Relaxed crystal structures

FeIr (P4/mmm), relaxed in r2SCAN:
{"group": "P4/mmm", "cell": {"a": 2.806, "c": 3.386}, "sites": [["Fe", "1a", 0, 0, 0], ["Ir", "1d", 0.5, 0.5, 0.5]]}
